Relaxed structures: Pm-3n W(100) on I222 Ag2BaSnS4(001)

2 cells of W(100) on 1 of Ag2BaSnS4(001), with [01-1] along [100]; the film is strained by +0.4% and −3.9% in the plane and +1.2% along its normal. The learned potential PET-MAD placed the film on the substrate, for up to three pairs of terminations. DFT then relaxed up to 6 Å on each side of the interface, with the rest of the substrate held and the rest of the film rigid, and the same atoms of each slab alone.

The interface (Ag12Ba6S24Sn6W40), relaxed in r2SCAN+rVV10:
88
Lattice="6.8451 0 0 0 7.1502 0 0 0 50.4" pbc="T T F"
S 4.918 1.414 7.299
S 1.908 5.763 7.298
Ag 6.836 0.015 7.368
Sn 3.416 0.009 8.544
Ba 0.001 3.582 8.808
S 2.076 1.412 10.014
S 4.763 5.752 10.002
Ag 6.844 0.006 10.324
Ag 3.42 3.58 11.134
S 5.463 2.164 11.36
S 1.377 4.994 11.362
Ba 3.423 0 12.718
Sn 0 3.575 12.718
S 1.39 2.184 14.097
S 5.455 4.966 14.097
Ag 3.423 3.575 14.242
Ag 0 0 15.24
S 4.813 1.391 15.384
S 2.032 5.759 15.384
Sn 3.423 0 16.763
Ba 0 3.575 16.763
S 2.032 1.391 18.142
S 4.813 5.759 18.142
Ag 0 0 18.286
Ag 3.423 3.575 19.284
S 5.455 2.184 19.429
S 1.39 4.966 19.429
Ba 3.423 0 20.808
Sn 0 3.575 20.808
S 1.39 2.184 22.186
S 5.455 4.966 22.186
Ag 3.423 3.575 22.331
Ag 0 0 23.329
S 4.813 1.391 23.474
S 2.032 5.759 23.474
Sn 3.423 0 24.852
Ba 0 3.575 24.852
S 2.031 1.457 26.159
S 4.85 5.756 26.188
Ag 6.842 0.056 26.546
Ag 3.581 3.639 27.421
S 1.412 4.904 27.557
S 5.598 2.225 27.772
Ba 3.348 0.061 28.606
Sn 0.462 3.393 29.258
S 5.249 5.162 29.873
Ag 3.543 3.108 30.261
S 0.761 0.302 30.726
W 1.124 2.559 31.837
W 5.406 1.486 31.943
W 1.871 5.23 31.928
W 6.126 4.184 31.981
W 4.438 6.026 31.953
W 2.832 0.735 32.073
W 3.63 3.38 33.033
W 0.151 6.87 33.071
W 4.492 0.67 34.424
W 1.913 1.571 34.421
W 6.203 2.452 34.416
W 1.065 4.234 34.394
W 5.327 5.124 34.41
W 2.774 6.024 34.426
W 3.626 3.343 35.633
W 0.209 6.917 35.665
W 2.778 0.661 36.937
W 5.338 1.551 36.936
W 1.057 2.439 36.936
W 6.201 4.237 36.937
W 1.916 5.126 36.936
W 4.48 6.014 36.936
W 3.63 3.338 38.187
W 0.207 6.913 38.187
W 4.482 0.667 39.491
W 1.919 1.551 39.463
W 6.197 2.431 39.488
W 1.059 4.242 39.491
W 5.341 5.126 39.463
W 2.774 6.006 39.488
W 3.629 3.336 40.744
W 0.206 6.911 40.744
W 2.776 0.641 41.942
W 1.066 2.452 41.939
W 6.199 4.216 41.942
W 4.489 6.027 41.939
W 5.344 1.548 42.175
W 1.922 5.123 42.175
W 3.629 3.33 43.148
W 0.207 6.905 43.148

The strained slab of Pm-3n W(100) alone (W40), relaxed in r2SCAN+rVV10:
40
Lattice="6.8451 0 0 0 7.1502 0 0 0 25.6" pbc="T T F"
W 5.345 1.577 7.221
W 1.922 5.152 7.221
W 2.789 0.667 7.332
W 1.057 2.484 7.33
W 6.212 4.243 7.332
W 4.48 6.059 7.33
W 3.633 3.365 8.184
W 0.211 6.94 8.184
W 4.492 0.699 9.7
W 1.922 1.577 9.715
W 6.199 2.455 9.7
W 1.069 4.274 9.7
W 5.345 5.152 9.715
W 2.776 6.03 9.7
W 3.633 3.364 10.905
W 0.211 6.939 10.905
W 2.783 0.687 12.21
W 5.344 1.577 12.209
W 1.062 2.465 12.208
W 6.206 4.262 12.21
W 1.921 5.152 12.209
W 4.485 6.04 12.208
W 3.635 3.364 13.46
W 0.212 6.939 13.46
W 1.924 1.577 14.736
W 5.346 5.152 14.736
W 4.487 0.693 14.764
W 6.202 2.457 14.761
W 1.065 4.268 14.764
W 2.78 6.032 14.761
W 3.634 3.362 16.017
W 0.212 6.937 16.017
W 2.782 0.667 17.215
W 1.072 2.477 17.212
W 6.204 4.242 17.215
W 4.494 6.053 17.212
W 5.349 1.573 17.448
W 1.927 5.148 17.448
W 3.635 3.356 18.421
W 0.212 6.931 18.421

The interface (Ag12Ba6S24Sn6W40), relaxed in r2SCAN+rVV10:
88
Lattice="6.8451 0 0 0 7.1502 0 0 0 50.4" pbc="T T F"
S 4.918 1.414 7.535
S 1.908 5.763 7.534
Ag 6.836 0.015 7.603
Sn 3.416 0.009 8.78
Ba 0.001 3.582 9.043
S 2.076 1.412 10.25
S 4.763 5.752 10.238
Ag 6.844 0.006 10.56
Ag 3.42 3.58 11.37
S 5.463 2.164 11.596
S 1.377 4.994 11.598
Ba 3.423 0 12.954
Sn 0 3.575 12.954
S 1.39 2.184 14.333
S 5.455 4.966 14.333
Ag 3.423 3.575 14.478
Ag 0 0 15.476
S 4.813 1.391 15.62
S 2.032 5.759 15.62
Sn 3.423 0 16.999
Ba 0 3.575 16.999
S 2.032 1.391 18.378
S 4.813 5.759 18.378
Ag 0 0 18.522
Ag 3.423 3.575 19.52
S 5.455 2.184 19.665
S 1.39 4.966 19.665
Ba 3.423 0 21.044
Sn 0 3.575 21.044
S 1.39 2.184 22.422
S 5.455 4.966 22.422
Ag 3.423 3.575 22.567
Ag 0 0 23.565
S 4.813 1.391 23.709
S 2.032 5.759 23.709
Sn 3.423 0 25.088
Ba 0 3.575 25.088
S 4.889 5.662 26.241
S 2.041 1.278 26.584
Ag 6.825 7.127 26.634
S 5.401 2.327 27.892
S 1.234 4.952 27.909
Ag 3.096 3.269 27.962
Ba 3.946 6.732 28.868
Sn 0.003 3.528 29.602
Ag 1.997 1.68 30.302
S 6.386 0.405 30.7
S 3.047 4.44 30.765
W 1.259 6.005 31.549
W 4.579 2.465 31.596
W 2.976 0.624 32.742
W 6.394 4.211 32.674
W 2.12 3.315 32.838
W 0.381 1.538 32.854
W 3.844 5.125 32.916
W 5.521 6.888 32.873
W 1.256 5.984 34.044
W 4.696 2.429 34.061
W 2.125 1.513 35.298
W 0.419 3.309 35.303
W 5.556 5.084 35.32
W 3.844 6.883 35.341
W 6.404 0.632 35.354
W 2.973 4.198 35.361
W 4.69 2.413 36.634
W 1.268 5.992 36.626
W 2.98 0.625 37.869
W 0.415 1.513 37.869
W 2.117 3.31 37.867
W 6.402 4.2 37.869
W 3.838 5.088 37.869
W 5.539 6.885 37.867
W 4.691 2.412 39.171
W 1.268 5.987 39.171
W 6.404 0.624 40.362
W 2.126 1.506 40.381
W 0.414 3.314 40.38
W 2.982 4.199 40.362
W 5.549 5.081 40.381
W 3.837 6.889 40.38
W 4.693 2.409 41.837
W 1.27 5.984 41.837
W 0.426 1.513 42.734
W 2.117 3.311 42.741
W 3.849 5.088 42.734
W 5.54 6.886 42.741
W 2.985 0.628 42.896
W 6.407 4.203 42.896

The strained slab of Pm-3n W(100) alone (W40), relaxed in r2SCAN+rVV10:
40
Lattice="6.8451 0 0 0 7.1502 0 0 0 25.6" pbc="T T F"
W 4.697 2.381 7.18
W 1.274 5.956 7.18
W 2.986 0.593 8.239
W 6.409 4.168 8.239
W 0.42 1.486 8.353
W 2.13 3.276 8.352
W 3.842 5.061 8.354
W 5.553 6.851 8.352
W 4.698 2.381 9.595
W 1.275 5.956 9.595
W 2.13 1.481 10.821
W 0.421 3.28 10.822
W 5.553 5.056 10.821
W 3.843 6.855 10.822
W 6.409 0.593 10.892
W 2.986 4.168 10.892
W 4.698 2.381 12.164
W 1.276 5.956 12.164
W 2.988 0.594 13.389
W 0.423 1.481 13.389
W 2.125 3.278 13.387
W 6.411 4.169 13.389
W 3.846 5.056 13.389
W 5.547 6.853 13.387
W 4.699 2.38 14.692
W 1.276 5.955 14.692
W 6.412 0.592 15.882
W 2.135 1.474 15.901
W 0.423 3.283 15.9
W 2.99 4.167 15.882
W 5.557 5.049 15.901
W 3.845 6.858 15.9
W 4.701 2.377 17.358
W 1.278 5.952 17.358
W 0.434 1.481 18.254
W 2.126 3.279 18.261
W 3.857 5.056 18.254
W 5.548 6.854 18.261
W 2.993 0.596 18.416
W 6.415 4.171 18.416
